Relaxed structures from a DFT study of a vacancy of S beside a vacancy of S across the layer in free-standing monolayer 1T-SnS2

They can include metastable forms and reference structures, such as a clean host or a free molecule. Learned potentials proposed many of the starting structures, and made any amorphous part.

A slab (S70Sn36, charge -1, net moment 1 μB), relaxed in HSE06:
106
Lattice="21.9573 0 0 -10.9787 19.0156 0 0 0 19" pbc="T T F"
S 19.985 1.138 7.586
S 18.062 4.402 7.655
S 16.388 1.078 7.805
S 7.339 16.862 7.811
S 0.001 4.255 7.885
S 14.542 4.258 7.907
S -1.835 7.436 7.917
S 16.411 7.461 7.93
S 5.491 13.709 7.926
S 9.159 13.7 7.943
S 11.074 16.782 7.907
S 3.647 16.894 7.898
S 12.769 1.067 7.961
S 10.919 4.227 8.04
S 1.87 7.349 8.038
S 12.759 7.41 7.998
S 3.66 10.535 7.993
S 7.304 10.526 7.997
S -3.667 10.581 7.98
S 0.02 10.564 7.968
S 10.966 10.553 8.009
S 14.622 10.579 8.009
S -5.473 13.736 8.038
S -1.821 13.741 7.999
S 1.835 13.725 7.959
S 12.838 13.728 8.043
S -0.006 16.906 7.997
S 9.134 1.055 8.086
S 5.45 7.322 8.108
S 9.108 7.372 8.061
S -7.284 16.895 8.139
S -3.658 16.921 8.09
S 5.514 1.087 8.247
S 7.251 4.195 8.187
S 3.546 4.065 8.386
Sn 19.921 3.296 8.781
Sn 18.348 0.035 9.137
Sn 0.181 0.001 9.217
Sn 14.652 0.005 9.333
Sn 16.418 3.183 9.255
Sn -3.69 6.394 9.32
Sn 5.519 15.867 9.317
Sn 9.19 15.87 9.328
Sn 12.792 3.172 9.426
Sn -0.021 6.288 9.385
Sn 14.611 6.355 9.396
Sn -1.829 9.51 9.398
Sn 1.822 9.483 9.447
Sn 16.455 9.523 9.435
Sn 0.011 12.672 9.423
Sn 3.669 12.675 9.405
Sn 7.326 12.684 9.396
Sn 10.982 12.685 9.445
Sn 1.847 15.846 9.398
Sn 10.991 -0.001 9.464
Sn 10.957 6.34 9.488
Sn 5.477 9.494 9.472
Sn 9.136 9.506 9.469
Sn 12.793 9.516 9.464
Sn -7.314 12.672 9.487
Sn -3.651 12.674 9.454
Sn -9.11 15.844 9.534
Sn -5.486 15.829 9.529
Sn -1.819 15.842 9.474
Sn 7.335 0.001 9.589
Sn 9.145 3.162 9.554
Sn 3.633 6.296 9.615
Sn 7.299 6.323 9.574
Sn 5.487 3.128 9.761
Sn -7.286 18.989 9.892
Sn 1.798 3.091 10.082
S 18.42 2.193 10.538
S 9.178 18.068 10.635
S -1.906 5.161 10.657
S 5.57 18.018 10.703
S 14.699 2.123 10.797
S 16.473 5.262 10.757
S -3.67 8.426 10.846
S -0.048 8.436 10.849
S 3.702 14.818 10.818
S 7.338 14.844 10.787
S 1.894 17.962 10.846
S 11.048 2.107 10.934
S 12.829 5.282 10.885
S 14.634 8.436 10.883
S 3.65 8.5 10.949
S 10.974 8.458 10.923
S -5.474 11.588 10.914
S -1.816 11.605 10.875
S 1.837 11.626 10.87
S 9.132 11.633 10.884
S 12.794 11.603 10.922
S 5.498 11.655 10.869
S -3.621 14.753 10.937
S 0.042 14.781 10.88
S 10.934 14.781 10.88
S 9.181 5.294 10.993
S 7.317 8.485 10.95
S -7.291 14.715 10.978
S -1.763 17.933 10.959
S 7.445 2.094 11.089
S 5.505 5.333 11.097
S 1.737 5.476 11.093
S -9.199 17.777 11.12
S -5.385 17.866 11.099
S 3.902 2.115 11.414

A slab (S70Sn36, charge -1, net moment 1 μB), relaxed in HSE06:
106
Lattice="21.9573 0 0 -10.9787 19.0156 0 0 0 19" pbc="T T F"
S -0.039 4.444 7.828
S 10.945 16.656 7.796
Sn 0.604 0.116 8.042
S 20.156 0.983 7.966
S 18.252 4.256 8.027
S 1.853 7.423 8.048
S -1.884 7.479 8.024
S 12.837 13.705 8.04
S 9.135 1.047 8.119
S 16.516 1.036 8.098
S 12.82 1.052 8.087
S 10.968 4.218 8.112
S 14.64 4.22 8.092
S 5.482 7.365 8.118
S 9.133 7.377 8.12
S 12.797 7.39 8.098
S 16.448 7.409 8.078
S 7.314 10.548 8.104
S -3.683 10.597 8.068
S -0.004 10.59 8.053
S 3.668 10.566 8.078
S 10.971 10.558 8.09
S 14.63 10.567 8.086
S -5.488 13.742 8.076
S 1.832 13.739 8.072
S 5.483 13.726 8.08
S 9.135 13.736 8.095
S -1.832 13.751 8.077
S -3.657 16.928 8.139
S -0.001 16.905 8.09
S 3.659 16.895 8.073
S 7.294 16.896 8.055
S -7.246 17 8.14
S 3.666 4.159 8.158
S 7.28 4.184 8.174
S 5.399 1.002 8.255
Sn -1.796 3.218 9.321
Sn -0.036 6.356 9.426
Sn -9.175 15.91 9.383
Sn 1.672 3.131 9.473
Sn 16.505 3.141 9.535
Sn 12.83 3.164 9.542
Sn 3.617 6.309 9.545
Sn 14.644 6.331 9.539
Sn -3.659 6.36 9.511
Sn -1.841 9.523 9.504
Sn 1.825 9.508 9.507
Sn 12.8 9.512 9.539
Sn 16.453 9.52 9.532
Sn -3.659 12.674 9.524
Sn 0.009 12.677 9.512
Sn 3.668 12.677 9.527
Sn 7.317 12.682 9.542
Sn 10.973 12.707 9.512
Sn 14.617 12.694 9.53
Sn -5.481 15.808 9.546
Sn -1.811 15.839 9.549
Sn 1.852 15.848 9.527
Sn 5.512 15.852 9.535
Sn 9.139 15.925 9.532
Sn 0.033 19.012 9.543
Sn 3.708 19.009 9.527
Sn 9.157 3.167 9.578
Sn 7.302 6.328 9.585
Sn 10.976 6.337 9.558
Sn 5.477 9.494 9.55
Sn 9.144 9.513 9.555
Sn -3.611 19.013 9.617
Sn 7.433 18.981 9.592
Sn 5.454 3.161 9.688
Sn -7.132 18.968 9.945
S -9.415 18.283 10.504
S 18.331 2.111 10.95
S 1.752 5.265 10.93
S -1.832 5.377 10.928
S -0.008 8.455 10.927
S -7.374 14.856 10.944
S 11.035 14.853 10.912
S 11.004 2.104 10.998
S 14.651 2.113 10.983
S 9.153 5.283 11.024
S 12.81 5.282 10.995
S 16.477 5.286 10.969
S 3.637 8.436 10.983
S -3.683 8.486 10.968
S 7.317 8.456 11.011
S 10.978 8.455 10.999
S 14.626 8.458 10.986
S -1.828 11.624 10.965
S 1.829 11.62 10.965
S 5.48 11.603 10.988
S 9.165 11.631 10.99
S 12.795 11.637 10.977
S -5.512 11.653 10.978
S -3.647 14.764 10.992
S 0.014 14.78 10.98
S 3.662 14.781 10.977
S 7.317 14.757 10.977
S -1.786 17.941 11.021
S 5.478 17.949 10.982
S 9.115 17.879 10.988
S 1.845 17.955 10.98
S 7.377 2.095 11.057
S 5.469 5.313 11.054
S 3.8 2.074 11.204
S -5.362 17.827 11.174

A slab (S70Sn36, charge -2), relaxed in r2SCAN+rVV10:
106
Lattice="21.931 0 0 -10.9655 18.9928 0 0 0 19" pbc="T T F"
S 20.009 1.071 7.703
S 18.063 4.351 7.662
S 16.402 1.046 7.846
S -0.025 4.263 7.77
S 12.776 1.06 7.94
S 14.55 4.237 7.894
S -1.83 7.422 7.862
S 1.879 7.364 7.938
S 16.404 7.441 7.897
S 3.659 10.546 7.938
S -3.663 10.563 7.94
S 0.016 10.56 7.914
S 1.83 13.716 7.931
S 5.485 13.711 7.93
S 7.343 16.841 7.902
S 3.651 16.866 7.907
S 9.154 1.055 8.01
S 10.939 4.227 7.989
S 5.468 7.353 8.01
S 9.127 7.387 8.003
S 12.763 7.404 7.966
S 7.312 10.545 7.961
S 10.96 10.557 7.996
S 14.604 10.571 7.984
S -5.472 13.708 8.002
S -1.827 13.723 7.954
S 9.153 13.732 7.986
S -7.338 16.752 8.037
S -3.662 16.893 7.997
S -0.003 16.883 7.956
S 5.594 1.161 8.054
S 7.281 4.222 8.088
S 12.783 13.736 8.066
S 11.031 16.935 8.128
S 3.604 4.113 8.21
Sn 19.943 3.254 8.81
Sn 18.335 0.022 9.259
Sn 16.419 3.162 9.283
Sn 0.01 6.263 9.302
Sn -3.664 6.362 9.294
Sn 10.959 0.003 9.437
Sn 14.627 0 9.358
Sn 12.786 3.164 9.414
Sn 14.61 6.339 9.382
Sn -5.485 9.508 9.413
Sn -1.823 9.492 9.363
Sn 1.823 9.469 9.392
Sn 5.477 9.488 9.422
Sn 9.135 9.499 9.448
Sn -3.66 12.671 9.432
Sn 0 12.662 9.395
Sn 3.658 12.66 9.395
Sn 7.315 12.671 9.413
Sn -1.844 15.839 9.428
Sn 1.829 15.829 9.394
Sn 5.503 15.845 9.375
Sn 7.274 0.019 9.485
Sn 9.137 3.16 9.488
Sn 3.652 6.289 9.513
Sn 7.306 6.325 9.502
Sn 10.956 6.333 9.459
Sn 12.788 9.506 9.456
Sn -7.306 12.67 9.479
Sn 10.969 12.671 9.485
Sn 9.173 15.85 9.467
Sn -5.517 15.856 9.475
Sn 3.505 0.094 9.553
Sn -9.104 15.843 9.614
Sn 5.493 3.13 9.653
Sn 0.131 0.001 9.765
Sn 1.893 3.057 9.917
S 18.393 2.195 10.623
S -1.855 5.138 10.642
S 14.672 2.127 10.827
S 16.473 5.26 10.769
S -3.647 8.398 10.832
S -0.034 8.412 10.806
S 3.665 14.785 10.848
S 5.505 17.984 10.787
S 11.027 2.113 10.918
S 12.823 5.278 10.882
S 10.971 8.442 10.919
S 14.634 8.419 10.881
S 3.65 8.476 10.893
S 7.315 8.474 10.918
S -5.458 11.561 10.912
S -1.82 11.592 10.859
S 1.823 11.6 10.854
S 5.475 11.617 10.871
S 9.115 11.594 10.91
S 12.799 11.571 10.946
S -3.641 14.769 10.907
S 0.013 14.767 10.868
S 7.288 14.772 10.871
S -1.813 17.926 10.912
S 1.851 17.941 10.86
S 8.988 17.93 10.92
S -5.518 17.957 10.919
S 7.435 2.105 11.017
S 5.518 5.346 11.012
S 9.18 5.291 10.956
S 1.762 5.451 10.992
S -7.255 14.682 10.999
S 10.922 14.719 10.979
S 3.924 2.215 11.338
S -9.132 17.678 11.278

A slab (S70Sn36, charge -2), relaxed in r2SCAN+rVV10:
106
Lattice="21.931 0 0 -10.9655 18.9928 0 0 0 19" pbc="T T F"
S 19.969 1.097 7.798
S 5.562 1.175 7.817
S 18.183 4.336 7.837
S 9.153 1.069 7.925
S 16.41 1.066 7.94
S 3.671 4.333 7.943
S 7.324 4.266 7.949
S -5.446 13.642 7.93
S -1.806 13.702 7.934
S -7.335 16.626 7.851
S -3.651 16.874 7.875
S 0.013 16.888 7.931
S 3.659 16.887 7.947
S 7.333 16.857 7.937
S 12.787 1.068 7.962
S 10.965 4.23 7.969
S 14.6 4.229 7.957
S -1.754 7.303 8.033
S 5.481 7.438 7.976
S 9.145 7.405 7.974
S 12.791 7.389 7.98
S 16.454 7.398 7.978
S -3.618 10.495 7.968
S 0.019 10.536 7.979
S 10.966 10.543 7.985
S 14.625 10.531 7.975
S 3.639 10.555 7.969
S 7.322 10.579 7.967
S 1.834 13.719 7.952
S 5.484 13.724 7.955
S 9.153 13.748 7.977
S 12.776 13.695 8.003
S 1.778 7.341 8.052
S 11.022 16.963 8.061
S 0.318 3.878 8.509
Sn 19.958 3.188 9.092
Sn 3.444 0.07 9.226
Sn 7.217 0.042 9.317
Sn 18.335 0.004 9.335
Sn 5.349 3.194 9.339
Sn -5.516 15.842 9.341
Sn 10.925 0.011 9.407
Sn 14.614 0.004 9.415
Sn 9.076 3.171 9.411
Sn 12.762 3.166 9.434
Sn 16.42 3.16 9.392
Sn 3.669 6.26 9.445
Sn 7.291 6.329 9.426
Sn 10.947 6.328 9.442
Sn 14.613 6.334 9.434
Sn -5.474 9.498 9.442
Sn -1.799 9.48 9.445
Sn 5.489 9.502 9.429
Sn 9.135 9.499 9.441
Sn -7.297 12.657 9.425
Sn -3.648 12.659 9.405
Sn 0.002 12.669 9.419
Sn 3.661 12.667 9.421
Sn 7.33 12.686 9.424
Sn 1.822 15.837 9.408
Sn 5.505 15.844 9.411
Sn -1.856 15.851 9.369
Sn -3.645 6.357 9.452
Sn 1.838 9.475 9.467
Sn 12.792 9.497 9.454
Sn 10.975 12.664 9.456
Sn -9.089 15.828 9.505
Sn 9.199 15.867 9.456
Sn 0.053 6.26 9.61
Sn 0.214 0.032 9.664
S -5.587 17.987 10.707
S 7.253 2.12 10.828
S 18.37 2.158 10.788
S -3.666 14.797 10.831
S -1.883 17.952 10.824
S 5.506 17.976 10.846
S 10.941 2.117 10.885
S 14.63 2.122 10.891
S -1.88 5.183 10.884
S 5.518 5.285 10.91
S 9.145 5.278 10.9
S 12.796 5.273 10.901
S 16.453 5.252 10.874
S -3.649 8.434 10.918
S 10.971 8.434 10.912
S 14.632 8.424 10.909
S 3.683 8.462 10.897
S 7.324 8.453 10.902
S -5.458 11.576 10.894
S -1.83 11.621 10.884
S 1.829 11.627 10.895
S 5.492 11.631 10.885
S 9.133 11.598 10.905
S 12.816 11.575 10.918
S -7.238 14.691 10.902
S 10.96 14.728 10.929
S -0.014 14.793 10.86
S 3.659 14.795 10.874
S 7.318 14.792 10.885
S 1.812 17.949 10.872
S 9.096 17.971 10.904
S 3.648 2.185 10.971
Sn 1.282 3.034 10.981
S -0.024 8.483 10.955
S -9.092 17.677 11.142
S 1.892 5.555 11.202

A slab (S70Sn36, charge -2, net moment 2 μB), relaxed in r2SCAN+rVV10:
106
Lattice="21.931 0 0 -10.9655 18.9928 0 0 0 19" pbc="T T F"
S 18.078 4.337 7.783
S 20.119 1.065 7.924
S -0.003 4.22 7.925
S 12.801 1.046 8.002
S 5.618 1.147 7.972
S 9.178 1.051 8.011
S 16.442 1.055 7.959
S 10.934 4.233 8.017
S 14.57 4.246 7.968
S 1.846 7.341 8.017
S -1.831 7.398 7.965
S 5.45 7.351 8.041
S 9.119 7.377 8.027
S 12.763 7.403 8.011
S 16.401 7.418 7.971
S -3.644 10.55 8.007
S 0.003 10.545 8.003
S 3.664 10.549 8.018
S 7.294 10.559 8.016
S 10.963 10.567 8.028
S 14.594 10.568 8.021
S -5.458 13.68 8.014
S -1.812 13.691 8.002
S 1.845 13.708 8.011
S 5.491 13.712 8.016
S 9.153 13.758 8.037
S -7.323 16.711 7.972
S -3.64 16.872 7.973
S 0.031 16.882 8
S 3.664 16.884 7.998
S 7.365 16.891 8.008
S 7.287 4.23 8.068
S 12.776 13.724 8.07
S 11.031 16.999 8.139
S 3.564 4.101 8.159
Sn 19.919 3.277 9.006
Sn 7.288 0.001 9.441
Sn 18.326 0.032 9.413
Sn 3.527 0.067 9.355
Sn 16.396 3.172 9.396
Sn -0.006 6.282 9.421
Sn 18.244 6.375 9.4
Sn -5.495 15.842 9.441
Sn 14.631 0.002 9.454
Sn 9.13 3.156 9.494
Sn 12.773 3.166 9.471
Sn 3.639 6.275 9.535
Sn 7.298 6.319 9.511
Sn 10.946 6.333 9.492
Sn 14.594 6.345 9.451
Sn -5.494 9.512 9.477
Sn -1.825 9.491 9.459
Sn 1.824 9.471 9.484
Sn 5.474 9.482 9.484
Sn 9.129 9.499 9.486
Sn 12.78 9.508 9.494
Sn -7.305 12.669 9.498
Sn -3.652 12.662 9.479
Sn 0.008 12.656 9.475
Sn 3.663 12.659 9.485
Sn 7.32 12.678 9.482
Sn 10.969 12.672 9.509
Sn -1.827 15.827 9.452
Sn 1.838 15.825 9.473
Sn 5.507 15.846 9.478
Sn 9.184 15.869 9.526
Sn 0.001 18.99 9.474
Sn 5.485 3.111 9.584
Sn -9.089 15.842 9.588
Sn 0.163 0.018 9.752
Sn 1.868 3.036 9.79
S 18.349 2.194 10.777
S -1.864 5.175 10.783
S -5.551 17.974 10.833
S 14.655 2.118 10.919
S 12.799 5.292 10.94
S 16.45 5.273 10.868
S -3.646 8.409 10.925
S -0.035 8.395 10.917
S 14.607 8.424 10.943
S -1.825 11.595 10.938
S 1.831 11.609 10.946
S 5.485 11.608 10.946
S -3.654 14.778 10.923
S 0.017 14.765 10.934
S 3.659 14.773 10.943
S -1.831 17.935 10.921
S 1.842 17.943 10.933
S 5.513 17.994 10.909
S 7.384 2.082 10.984
S 10.983 2.1 10.955
S 1.755 5.309 11.015
S 5.495 5.296 10.996
S 9.151 5.276 10.971
S 3.654 8.425 10.961
S 7.296 8.445 10.957
S 10.967 8.438 10.959
S -5.465 11.595 10.96
S 9.127 11.614 10.957
S 12.797 11.591 10.973
S -7.247 14.717 10.988
S 10.952 14.745 10.993
S 7.329 14.788 10.955
S 9.096 17.995 10.995
S 3.827 2.167 11.211
S -9.112 17.745 11.217

A slab (S70Sn36, charge -2), relaxed in HSE06:
106
Lattice="21.9573 0 0 -10.9787 19.0156 0 0 0 19" pbc="T T F"
S 20.026 1.076 7.706
S 18.069 4.363 7.658
S -0.039 4.274 7.767
S 12.794 1.059 7.946
S 16.417 1.05 7.851
S 14.567 4.242 7.901
S -1.839 7.433 7.866
S 1.879 7.372 7.941
S 16.421 7.449 7.903
S -3.667 10.574 7.947
S 0.012 10.573 7.918
S 3.66 10.559 7.937
S 1.829 13.732 7.932
S 5.487 13.727 7.928
S 3.652 16.887 7.91
S 7.351 16.861 7.906
S 9.174 1.058 8.016
S 10.955 4.232 7.995
S 5.478 7.367 8.011
S 9.14 7.395 8.005
S 12.78 7.411 7.971
S 7.319 10.558 7.958
S 10.974 10.567 7.997
S 14.622 10.58 7.99
S -5.477 13.714 8.009
S -1.83 13.737 7.959
S 9.161 13.743 7.988
S -3.667 16.911 8.005
S -0.004 16.903 7.96
S 5.619 1.173 8.065
S 7.299 4.231 8.098
S 12.798 13.743 8.078
S -7.351 16.748 8.051
S 3.626 4.127 8.223
S 11.044 16.944 8.153
Sn 19.951 3.265 8.777
Sn 18.358 0.025 9.244
Sn 14.644 -0.001 9.347
Sn 16.434 3.165 9.276
Sn 0.006 6.266 9.287
Sn -3.671 6.372 9.285
Sn 10.974 0.003 9.427
Sn 12.802 3.168 9.406
Sn 10.971 6.34 9.449
Sn 14.627 6.346 9.374
Sn -5.492 9.517 9.405
Sn -1.826 9.502 9.353
Sn 1.822 9.479 9.377
Sn 5.483 9.501 9.405
Sn 9.145 9.51 9.432
Sn 12.804 9.515 9.445
Sn -3.665 12.682 9.423
Sn -0.001 12.676 9.385
Sn 3.66 12.675 9.379
Sn 7.32 12.683 9.395
Sn 1.83 15.847 9.382
Sn -1.847 15.856 9.418
Sn 5.508 15.864 9.359
Sn 7.288 0.02 9.478
Sn 9.154 3.165 9.482
Sn 3.662 6.302 9.503
Sn 7.318 6.337 9.491
Sn -7.315 12.678 9.471
Sn 10.98 12.679 9.472
Sn -5.524 15.868 9.468
Sn 9.18 15.859 9.461
Sn 3.522 0.086 9.552
Sn -9.115 15.847 9.624
Sn 5.511 3.138 9.657
Sn -10.843 18.984 9.814
Sn 1.926 3.068 9.932
S 18.411 2.203 10.591
S -1.865 5.143 10.611
S 16.49 5.267 10.746
S 14.687 2.128 10.805
S -3.653 8.409 10.809
S -0.035 8.419 10.777
S -1.822 11.603 10.835
S 1.825 11.613 10.824
S 5.48 11.629 10.838
S 0.013 14.783 10.842
S 3.667 14.8 10.818
S 7.288 14.781 10.843
S 1.854 17.961 10.834
S 5.51 18.005 10.757
S 11.044 2.116 10.895
S 9.194 5.301 10.932
S 12.838 5.284 10.859
S 14.65 8.427 10.858
S 3.655 8.492 10.865
S 7.324 8.487 10.888
S 10.983 8.451 10.892
S -5.464 11.569 10.89
S 9.122 11.604 10.879
S 12.812 11.578 10.921
S -3.644 14.782 10.883
S -1.812 17.948 10.887
S 8.978 17.937 10.905
S -5.512 17.97 10.901
S 7.457 2.107 11
S 5.535 5.368 10.991
S 1.765 5.469 10.967
S -7.255 14.684 10.983
S 10.925 14.715 10.96
S 3.953 2.25 11.342
S -9.154 17.656 11.293

A slab (S70Sn36, charge -2), relaxed in HSE06:
106
Lattice="21.9573 0 0 -10.9787 19.0156 0 0 0 19" pbc="T T F"
S 19.983 1.092 7.805
S 5.572 1.183 7.845
S 9.166 1.073 7.946
S 18.199 4.346 7.856
S -7.351 16.62 7.886
S -3.659 16.893 7.9
S 0.008 16.909 7.945
S 12.799 1.07 7.979
S 16.425 1.072 7.954
S 10.98 4.237 7.994
S 14.616 4.238 7.981
S 3.696 4.345 7.958
S 7.341 4.275 7.972
S 9.161 7.413 7.998
S 12.808 7.397 8.012
S 16.473 7.404 8.012
S 5.496 7.45 7.987
S -3.626 10.505 7.996
S 0.013 10.547 7.995
S 14.641 10.538 8.013
S 3.64 10.566 7.976
S 7.334 10.591 7.982
S 10.982 10.553 8.019
S -5.455 13.647 7.962
S -1.815 13.717 7.953
S 1.831 13.735 7.96
S 5.489 13.737 7.964
S 12.788 13.701 8.047
S 9.167 13.756 8.004
S 3.661 16.906 7.955
S 7.344 16.868 7.953
S -1.762 7.313 8.06
S 1.769 7.344 8.071
S 11.039 16.971 8.113
S 0.295 3.885 8.55
Sn 19.97 3.182 9.083
Sn 3.455 0.068 9.233
Sn 7.226 0.044 9.327
Sn 18.357 -0.002 9.327
Sn 10.938 0.011 9.409
Sn 14.63 0.002 9.41
Sn 5.36 3.204 9.356
Sn 9.089 3.176 9.419
Sn 12.778 3.169 9.442
Sn 16.437 3.162 9.397
Sn 3.679 6.275 9.44
Sn 7.303 6.339 9.43
Sn 14.631 6.339 9.45
Sn 5.495 9.514 9.422
Sn -7.305 12.664 9.447
Sn -3.654 12.671 9.417
Sn 0 12.684 9.417
Sn 3.662 12.68 9.411
Sn 7.334 12.696 9.424
Sn -5.524 15.856 9.356
Sn -1.86 15.87 9.371
Sn 1.822 15.855 9.402
Sn 5.508 15.86 9.404
Sn 10.961 6.334 9.456
Sn -3.648 6.364 9.471
Sn -5.481 9.506 9.461
Sn -1.804 9.491 9.454
Sn 1.837 9.486 9.462
Sn 9.145 9.507 9.451
Sn 12.807 9.504 9.476
Sn 10.985 12.67 9.48
Sn -9.096 15.832 9.541
Sn 9.205 15.871 9.473
Sn 0.043 6.267 9.624
Sn -10.77 19.007 9.737
S -5.587 18.003 10.704
S 7.269 2.125 10.824
S 18.395 2.159 10.771
S -3.667 14.812 10.824
S -0.012 14.81 10.842
S 3.66 14.81 10.85
S -1.882 17.974 10.812
S 5.51 17.995 10.822
S 10.957 2.116 10.876
S 14.647 2.119 10.879
S -1.887 5.193 10.882
S 5.53 5.306 10.901
S 9.156 5.286 10.895
S 12.813 5.274 10.899
S 16.472 5.251 10.871
S -3.652 8.445 10.919
S 10.981 8.439 10.913
S 14.65 8.427 10.914
S -0.023 8.499 10.946
S 3.686 8.477 10.875
S 7.329 8.465 10.889
S -5.46 11.585 10.898
S -1.829 11.637 10.875
S 1.831 11.642 10.874
S 5.491 11.642 10.864
S 9.135 11.606 10.901
S 12.829 11.581 10.926
S -7.238 14.694 10.914
S 10.96 14.726 10.939
S 7.312 14.799 10.873
S 1.815 17.968 10.852
S 9.075 17.97 10.91
S 3.676 2.205 10.986
Sn 1.319 3.07 11.027
S 1.9 5.586 11.195
S -9.11 17.662 11.178

A slab (S70Sn36, charge +1, net moment 1 μB), relaxed in HSE06:
106
Lattice="21.9573 0 0 -10.9787 19.0156 0 0 0 19" pbc="T T F"
S 18.051 4.37 7.688
S 20.094 1.093 7.822
S -0.046 4.241 7.827
S 16.418 1.068 7.902
S -1.864 7.433 7.91
S 12.771 1.061 8.02
S 14.53 4.258 7.951
S 1.855 7.354 7.989
S 12.748 7.428 8.035
S 16.387 7.472 7.952
S 3.675 10.542 8.032
S -3.679 10.593 8.024
S 0.014 10.559 8.003
S 1.847 13.723 8.031
S 5.515 13.73 8.025
S 3.669 16.893 7.994
S 7.368 16.903 7.976
S 9.119 1.037 8.138
S 3.662 4.097 8.127
S 10.915 4.226 8.073
S 5.477 7.341 8.078
S 9.113 7.385 8.084
S 7.321 10.56 8.06
S 10.967 10.596 8.079
S 14.608 10.616 8.069
S -1.821 13.738 8.076
S -5.485 13.769 8.134
S 9.188 13.768 8.067
S 12.838 13.802 8.148
S -0.001 16.894 8.074
S 11.092 16.961 8.115
S 7.273 4.167 8.157
S -3.659 16.904 8.209
S 5.415 0.949 8.349
S -7.263 17.024 8.346
Sn 19.871 3.317 8.884
Sn 18.293 0.043 9.327
Sn 16.378 3.193 9.321
Sn -0.038 6.321 9.336
Sn 18.232 6.404 9.325
Sn 14.639 0.004 9.418
Sn 14.589 6.367 9.431
Sn -1.833 9.505 9.427
Sn 5.51 15.862 9.444
Sn 0.042 0.069 9.493
Sn 1.787 3.1 9.506
Sn 12.775 3.18 9.474
Sn 3.634 6.295 9.507
Sn 10.949 6.349 9.519
Sn 1.826 9.483 9.456
Sn 5.481 9.493 9.504
Sn 9.134 9.516 9.522
Sn 12.785 9.527 9.516
Sn 16.442 9.531 9.474
Sn -3.634 12.654 9.527
Sn 0.024 12.658 9.485
Sn 3.674 12.669 9.478
Sn 7.328 12.692 9.496
Sn 10.982 12.702 9.544
Sn 1.859 15.836 9.481
Sn 9.174 15.89 9.493
Sn 0.033 19.005 9.526
Sn 9.148 3.165 9.582
Sn 7.299 6.323 9.555
Sn -7.316 12.68 9.574
Sn -1.781 15.818 9.57
Sn 5.494 3.127 9.672
Sn -5.423 15.781 9.675
Sn -9.11 15.864 9.664
Sn -3.569 18.992 9.679
Sn -7.063 18.867 10.115
S 18.372 2.22 10.65
S -1.886 5.16 10.654
S 16.467 5.281 10.791
S 5.536 18.018 10.842
S 14.668 2.132 10.862
S 1.716 5.224 10.885
S 12.809 5.291 10.926
S -3.664 8.415 10.867
S -0.029 8.382 10.853
S 3.621 8.417 10.934
S 14.629 8.446 10.925
S -1.799 11.568 10.932
S 1.841 11.589 10.921
S 5.487 11.625 10.94
S 3.696 14.8 10.916
S 7.331 14.844 10.922
S 1.893 17.959 10.927
S 9.146 18.088 10.872
S 11.016 2.109 10.98
S 5.441 5.281 11.023
S 9.139 5.292 11.006
S 7.294 8.455 10.975
S 10.962 8.462 10.97
S -5.47 11.592 10.978
S 9.134 11.643 10.968
S 12.794 11.626 10.998
S -3.578 14.713 11.048
S 0.061 14.757 10.965
S 10.953 14.831 11.011
S -1.721 17.927 11.049
S 7.369 2.101 11.098
S -7.285 14.752 11.091
S 3.693 2.076 11.177
S -9.103 17.944 11.173
S -5.242 17.815 11.312

A slab (S70Sn36), relaxed in HSE06:
106
Lattice="21.9573 0 0 -10.9787 19.0156 0 0 0 19" pbc="T T F"
S 19.955 1.16 7.54
S 18.047 4.42 7.653
S 16.365 1.088 7.802
S 7.337 16.863 7.803
S 0.01 4.252 7.931
S 14.515 4.268 7.929
S -1.84 7.444 7.945
S 11.108 16.734 7.861
S 3.645 16.894 7.929
S 12.741 1.067 8.002
S 12.738 7.417 8.046
S 16.393 7.476 7.959
S -3.673 10.592 8.026
S 0.025 10.564 8.018
S 1.841 13.723 8.013
S 5.5 13.701 7.969
S 9.174 13.693 7.981
S 10.886 4.221 8.103
S 1.869 7.341 8.092
S 9.084 7.36 8.137
S 3.669 10.526 8.056
S 7.305 10.519 8.068
S 10.963 10.563 8.07
S 14.614 10.596 8.066
S -1.818 13.746 8.071
S -5.471 13.757 8.119
S 12.865 13.752 8.101
S -0.012 16.904 8.069
S 9.086 1.044 8.184
S 5.445 7.302 8.193
S -3.656 16.925 8.228
S 7.212 4.153 8.29
S -7.22 17.019 8.326
S 5.368 0.977 8.478
S 3.544 4.041 8.47
Sn 19.892 3.321 8.786
Sn 0.141 0.064 8.935
Sn 18.328 0.04 9.114
Sn 16.4 3.195 9.254
Sn 18.247 6.409 9.339
Sn 5.525 15.868 9.336
Sn 9.198 15.89 9.311
Sn 14.651 0.008 9.355
Sn -0.041 6.312 9.428
Sn 14.596 6.362 9.427
Sn -1.831 9.512 9.44
Sn 12.782 3.176 9.466
Sn 10.946 6.343 9.547
Sn 1.823 9.484 9.502
Sn 5.477 9.494 9.548
Sn 9.132 9.511 9.539
Sn 12.785 9.521 9.517
Sn 16.445 9.528 9.48
Sn -3.635 12.657 9.518
Sn 0.025 12.664 9.481
Sn 3.678 12.674 9.459
Sn 7.333 12.691 9.45
Sn 10.987 12.701 9.497
Sn 1.864 15.842 9.451
Sn 0.028 19.009 9.532
Sn 9.137 3.161 9.643
Sn -7.317 12.673 9.559
Sn -1.786 15.823 9.571
Sn -9.107 15.873 9.571
Sn 3.612 6.296 9.688
Sn 7.284 6.317 9.661
Sn -5.438 15.776 9.66
Sn -3.59 18.99 9.744
Sn 5.46 3.129 9.885
Sn 1.692 3.105 10.064
Sn -7.083 18.864 10.213
S 18.419 2.193 10.521
S 9.267 18.144 10.528
S -1.928 5.167 10.674
S 5.597 18.032 10.708
S 14.702 2.126 10.814
S 16.465 5.261 10.771
S 7.364 14.883 10.805
S 12.821 5.281 10.929
S -3.677 8.428 10.88
S -0.055 8.434 10.898
S 14.627 8.439 10.927
S -1.805 11.589 10.933
S 1.847 11.623 10.928
S 5.505 11.666 10.931
S 9.14 11.659 10.943
S 3.725 14.825 10.861
S 10.941 14.843 10.907
S 1.923 17.964 10.894
S 11.047 2.102 10.995
S 3.636 8.493 11.017
S 7.309 8.484 11.029
S 10.969 8.462 10.984
S -5.475 11.593 10.972
S 12.784 11.621 10.98
S -3.583 14.709 11.039
S 0.072 14.768 10.952
S 9.165 5.292 11.069
S 1.702 5.449 11.138
S -7.308 14.741 11.054
S -9.158 17.934 11.068
S -1.705 17.917 11.07
S 7.423 2.081 11.196
S 5.473 5.322 11.196
S -5.238 17.765 11.346
S 3.834 2.011 11.46
